Relaxed structures from a DFT study of anatase TiO2 with 2 La for Ti and 1 O vacancy in 12 formula units; lowest arrangement found, stress-free

They can include metastable forms, forms that only their symmetry keeps from distorting, and reference structures, such as a clean host or a free molecule. Many lattices were held, and may come from another functional. Learned potentials proposed many of the starting structures, and made any amorphous part.

A crystal, started in the anatase structure (2 La, 23 O and 10 Ti atoms), loosely relaxed in PBEsol with the lattice free:
35
Lattice="7.3347 -0.0222 -0.2238 1.7414 5.4537 5.7845 1.7444 -5.1191 5.4064" pbc="T T T"
Ti 0.173 0.011 0.065
O 7.413 -0.05 1.844
O 3.402 0.004 2.109
Ti 7.289 1.746 2.217
Ti 3.677 1.954 2.392
La 7.375 -2.348 2.451
O 5.493 1.692 2.859
O 1.796 1.938 2.907
O 2.352 -2.765 2.982
Ti 3.573 -1.494 3.145
O 5.234 -2.085 3.443
O 7.33 2.637 4.21
O 3.69 2.222 4.414
O 7.344 -1.387 4.776
Ti 1.852 2.223 4.859
Ti 5.526 2.24 4.916
O 3.479 -1.137 4.971
Ti 5.531 -1.446 5.385
Ti 9.024 -1.217 5.544
O 9.012 0.654 5.458
O 5.635 0.589 5.645
O 9.085 -3.217 5.727
O 5.561 -3.276 5.877
Ti 5.44 5.121 5.973
O 1.98 3.526 6.16
O 5.595 3.279 6.529
O 5.369 -1.349 7.285
O 8.919 -1.331 7.317
O 8.067 1.045 8.204
La 5.601 0.68 8.345
Ti 8.847 -0.361 8.994
O 3.373 0.029 9.353
O 7.076 -0.844 9.608
O 5.434 0.569 10.844
O 8.954 0.253 10.885

A crystal, started in the anatase structure (2 La, 23 O and 10 Ti atoms), relaxed in PBEsol with the lattice free:
35
Lattice="7.3541 -0.2649 -0.2386 1.4883 5.1449 5.4502 1.8846 -5.4826 5.701" pbc="T T T"
Ti 7.372 -0.128 0.017
Ti 3.72 -0.281 0.07
O 3.905 -0.342 1.88
O 7.18 -0.189 2.113
Ti 3.673 -2.223 2.266
Ti 7.441 -2.018 2.496
Ti 6.924 1.72 2.515
O 5.514 -2.281 2.691
La 3.124 1.699 2.746
O 1.965 -1.627 2.953
O 5.391 1.507 3.539
O 8.331 1.886 3.575
O 3.714 -3.042 4.153
O 7.371 -2.316 4.37
Ti 5.494 -2.587 4.699
O 2.821 0.794 5.104
La 2.262 -1.641 5.344
O 4.847 -0.957 5.263
Ti 5.314 0.87 5.421
O 7.07 0.556 5.53
Ti 8.718 1.396 5.504
O 5.073 2.91 5.764
O 8.91 3.138 5.932
O 5.587 -3.734 6.127
O 9.402 -3.842 6.352
O 4.929 1.016 7.282
O 8.983 1.109 7.419
O 8.73 -1.807 7.759
O 5.083 -1.559 8.202
Ti 8.834 -0.282 8.685
Ti 5.138 0.013 8.913
O 7.07 0.161 9.251
O 3.297 0.221 9.481
O 8.894 -0.703 10.661
O 5.199 -0.447 10.898

A crystal, started in the anatase structure (2 La, 23 O and 10 Ti atoms), relaxed in r2SCAN+rVV10 with the lattice free:
35
Lattice="7.3136 -0.2977 -0.3746 1.3527 5.1039 5.3877 1.7915 -5.4993 5.6709" pbc="T T T"
Ti 3.75 -0.322 -0.012
Ti 0.075 0.13 0.256
O 3.902 -0.375 1.798
O 7.027 -0.22 2.015
Ti 3.608 -2.241 2.223
Ti 7.373 -2.023 2.398
Ti 6.746 1.69 2.371
O 5.459 -2.351 2.602
La 2.872 1.608 2.597
O 1.947 -1.556 2.954
O 5.208 1.507 3.397
O 8.11 1.899 3.46
O 3.668 -3.102 4.079
O 7.325 -2.352 4.268
Ti 5.444 -2.612 4.603
O 2.695 0.785 5.018
O 4.746 -0.991 5.126
Ti 5.142 0.868 5.271
Ti 8.559 1.345 5.329
La 2.281 -1.665 5.39
O 6.892 0.549 5.397
O 4.917 2.85 5.643
O 8.798 3.078 5.783
O 5.565 -3.787 6.005
O 2.179 -3.649 6.646
O 4.694 0.964 7.148
O 8.798 1.037 7.245
O 8.477 -1.884 7.501
O 4.648 -1.63 8.005
Ti 8.58 -0.374 8.469
Ti 4.879 -0.075 8.745
O 6.821 -0.006 9.036
O 3.082 0.204 9.42
O 8.674 -0.815 10.454
O 4.998 -0.543 10.747

A crystal, started in the anatase structure (2 La, 23 O and 10 Ti atoms), relaxed in LDA with the lattice free:
35
Lattice="7.2249 -0.2921 -0.3765 1.3336 5.046 5.3344 1.7637 -5.4439 5.6223" pbc="T T T"
Ti 0.076 0.131 0.264
O 3.869 -0.374 1.783
O 6.894 -0.218 1.95
Ti 3.553 -2.214 2.208
Ti 6.657 1.677 2.332
Ti 7.275 -2.005 2.367
O 5.388 -2.328 2.58
La 2.826 1.579 2.564
O 1.923 -1.503 2.943
O 5.13 1.493 3.357
O 8.016 1.849 3.422
O 3.605 -3.07 4.039
O 7.241 -2.329 4.229
Ti 5.379 -2.604 4.56
O 2.696 0.768 4.968
O 4.687 -1.002 5.098
Ti 5.043 0.859 5.213
La 2.257 -1.652 5.341
O 6.795 0.556 5.337
Ti 8.461 1.321 5.27
Ti 5.039 4.723 5.318
O 4.833 2.817 5.585
O 8.71 3.041 5.715
O 5.489 -3.763 5.962
O 2.2 -3.61 6.604
O 4.621 0.95 7.08
O 8.685 1.037 7.176
O 8.374 -1.872 7.417
O 4.58 -1.624 7.938
Ti 8.472 -0.371 8.388
Ti 4.809 -0.069 8.668
O 6.737 0.032 8.962
O 3.032 0.228 9.339
O 8.565 -0.843 10.335
O 4.928 -0.545 10.638
